Relaxed crystal structures

Hf4MoC4 (I4/m), relaxed in r2SCAN:
{"group": "I4/m", "cell": {"a": 7.145, "c": 4.651}, "sites": [["Hf", "8h", 0.1945, 0.3937, 0], ["Mo", "2a", 0, 0, 0], ["C", "8h", 0.0951, 0.7064, 0]]}

Zr4MoC4 (I4/m), relaxed in r2SCAN:
{"group": "I4/m", "cell": {"a": 7.216, "c": 4.742}, "sites": [["Zr", "8h", 0.1945, 0.3935, 0], ["Mo", "2a", 0, 0, 0], ["C", "8h", 0.0929, 0.7099, 0]]}

Ti4WC4 (I4/m), relaxed in r2SCAN:
{"group": "I4/m", "cell": {"a": 6.785, "c": 4.36}, "sites": [["Ti", "8h", 0.19, 0.3918, 0], ["W", "2a", 0, 0, 0], ["C", "8h", 0.097, 0.7032, 0]]}

Ti4WC4 (I4/m), relaxed in PBEsol:
{"group": "I4/m", "cell": {"a": 6.744, "c": 4.316}, "sites": [["Ti", "8h", 0.1905, 0.3921, 0], ["W", "2a", 0, 0, 0], ["C", "8h", 0.0975, 0.7025, 0]]}

Zr4WC4 (I4/m), relaxed in r2SCAN:
{"group": "I4/m", "cell": {"a": 7.191, "c": 4.758}, "sites": [["Zr", "8h", 0.1953, 0.3943, 0], ["W", "2a", 0, 0, 0], ["C", "8h", 0.0921, 0.7115, 0]]}

Ti4CrC4 (I4/m), relaxed in r2SCAN:
{"group": "I4/m", "cell": {"a": 6.757, "c": 4.326}, "sites": [["Ti", "8h", 0.189, 0.391, 0], ["Cr", "2a", 0, 0, 0], ["C", "8h", 0.0996, 0.7028, 0]]}
